Relaxed structures: Fd-3m Si(110) on Cc Cu2GeS3(010)

2 cells of Si(110) on 1 of Cu2GeS3(010), with [1-12] along [100]; the film is strained by −3.1% and −3.9% in the plane and +2.4% along its normal. The learned potential PET-MAD placed the film on the substrate, for up to three pairs of terminations. DFT then relaxed up to 6 Å on each side of the interface, with the rest of the substrate held and the rest of the film rigid, and the same atoms of each slab alone.

The interface (Cu16Ge8H4S24Si48), relaxed in r2SCAN+rVV10:
100
Lattice="6.4006 0 0 2.0957 6.0674 0 0 0 60.48" pbc="T T F"
S 6.481 2.336 7.645
S 4.347 5.29 7.552
Ge 4.618 3.259 8.232
Cu 0.426 0.239 8.339
Cu 5.266 6.007 9.543
S 3.253 2.242 9.6
Cu 1.083 2.986 9.623
S 7.461 5.287 9.693
S 6.411 2.219 11.518
Cu 4.253 3.042 11.502
S 4.297 5.325 11.502
Ge 2.177 5.94 11.472
S 3.251 2.277 13.39
Ge 1.139 2.917 13.424
S 7.448 5.258 13.369
Cu 5.296 6.067 13.398
S 6.424 2.263 15.21
Cu 2.129 6.066 15.218
Cu 4.281 3.032 15.263
S 4.271 5.297 15.271
S 3.2 2.224 17.112
Cu 1.048 3.033 17.083
S 7.499 5.311 17.091
Ge 5.387 5.951 17.057
S 6.451 2.277 18.976
Ge 4.34 2.917 19.009
S 4.248 5.258 18.954
Cu 2.096 6.067 18.983
S 3.224 2.263 20.795
Cu 1.081 3.032 20.848
Cu 5.329 6.066 20.803
S 7.472 5.297 20.856
Ge 2.187 5.951 22.642
S 6.4 2.224 22.697
Cu 4.249 3.033 22.668
S 4.299 5.311 22.676
S 7.447 5.26 24.549
Cu 3.208 0 24.567
S 3.257 2.276 24.56
Ge 1.146 2.913 24.585
Cu 0.039 0.003 26.405
S 6.415 2.276 26.366
Cu 4.276 3.033 26.443
S 4.275 5.296 26.438
S 7.395 5.279 28.235
S 3.172 2.205 28.257
Cu 7.401 2.971 28.272
Ge 5.181 5.959 28.336
Si 6.295 2.181 30.054
Si 4.089 2.777 30.199
Si 3.977 5.09 30.219
Si 8.236 5.964 30.185
Si 2.922 2.084 32.116
Si 7.133 2.782 32.13
Si 7.199 5.082 32.105
Si 5.025 5.846 32.165
Si 6.142 2.072 34.106
Si 3.963 2.796 34.09
Si 3.979 5.097 34.109
Si 8.204 5.84 34.085
Si 2.938 2.069 36.063
Si 7.162 2.803 36.063
Si 7.186 5.103 36.063
Si 5.01 5.837 36.063
Si 6.138 2.069 38.03
Si 3.962 2.803 38.03
Si 3.986 5.103 38.03
Si 8.21 5.837 38.03
Si 2.938 2.069 39.996
Si 7.162 2.803 39.996
Si 7.186 5.103 39.996
Si 5.01 5.837 39.996
Si 6.138 2.069 41.963
Si 3.962 2.803 41.963
Si 3.986 5.103 41.963
Si 8.21 5.837 41.963
Si 2.938 2.069 43.93
Si 7.162 2.803 43.929
Si 7.186 5.103 43.93
Si 5.01 5.837 43.929
Si 6.138 2.069 45.896
Si 3.962 2.803 45.896
Si 3.986 5.103 45.896
Si 8.21 5.837 45.896
Si 2.939 2.067 47.855
Si 7.167 2.803 47.854
Si 7.187 5.101 47.855
Si 5.014 5.837 47.854
Si 6.147 2.069 49.816
Si 3.963 2.798 49.815
Si 3.994 5.103 49.816
Si 8.211 5.832 49.815
Si 2.943 2.067 51.781
Si 7.167 2.801 51.781
Si 7.191 5.101 51.781
Si 5.014 5.835 51.781
H 6.402 2.265 52.946
H 3.706 2.607 52.946
H 4.25 5.299 52.946
H 7.954 5.64 52.946

The strained slab of Fd-3m Si(110) alone (H4Si48), relaxed in r2SCAN+rVV10:
52
Lattice="6.4006 0 0 2.0957 6.0674 0 0 0 38.4" pbc="T T F"
Si 3.71 2.652 7.621
Si 7.958 5.685 7.621
Si 5.711 1.793 8.428
Si 3.559 4.827 8.428
Si 2.962 2.091 9.825
Si 7.21 5.124 9.825
Si 7.141 2.796 9.945
Si 4.989 5.829 9.945
Si 6.126 2.068 11.92
Si 3.929 2.789 11.862
Si 3.974 5.102 11.92
Si 8.177 5.823 11.862
Si 2.933 2.074 13.867
Si 7.158 2.808 13.867
Si 7.181 5.108 13.867
Si 5.005 5.842 13.867
Si 6.133 2.074 15.834
Si 3.957 2.808 15.834
Si 3.981 5.108 15.834
Si 8.206 5.842 15.834
Si 2.933 2.074 17.801
Si 7.158 2.808 17.8
Si 7.181 5.108 17.801
Si 5.005 5.842 17.8
Si 6.133 2.074 19.767
Si 3.957 2.808 19.767
Si 3.981 5.108 19.767
Si 8.206 5.842 19.767
Si 2.933 2.074 21.734
Si 7.158 2.808 21.734
Si 7.181 5.108 21.734
Si 5.005 5.842 21.734
Si 6.133 2.074 23.701
Si 3.957 2.808 23.7
Si 3.981 5.108 23.701
Si 8.206 5.842 23.7
Si 2.934 2.072 25.66
Si 7.162 2.808 25.659
Si 7.182 5.106 25.66
Si 5.009 5.842 25.659
Si 6.142 2.074 27.62
Si 3.958 2.803 27.619
Si 3.99 5.108 27.62
Si 8.206 5.837 27.619
Si 2.938 2.073 29.585
Si 7.162 2.807 29.585
Si 7.187 5.107 29.585
Si 5.009 5.841 29.585
H 6.397 2.27 30.75
H 4.245 5.304 30.75
H 3.701 2.612 30.75
H 7.949 5.646 30.75
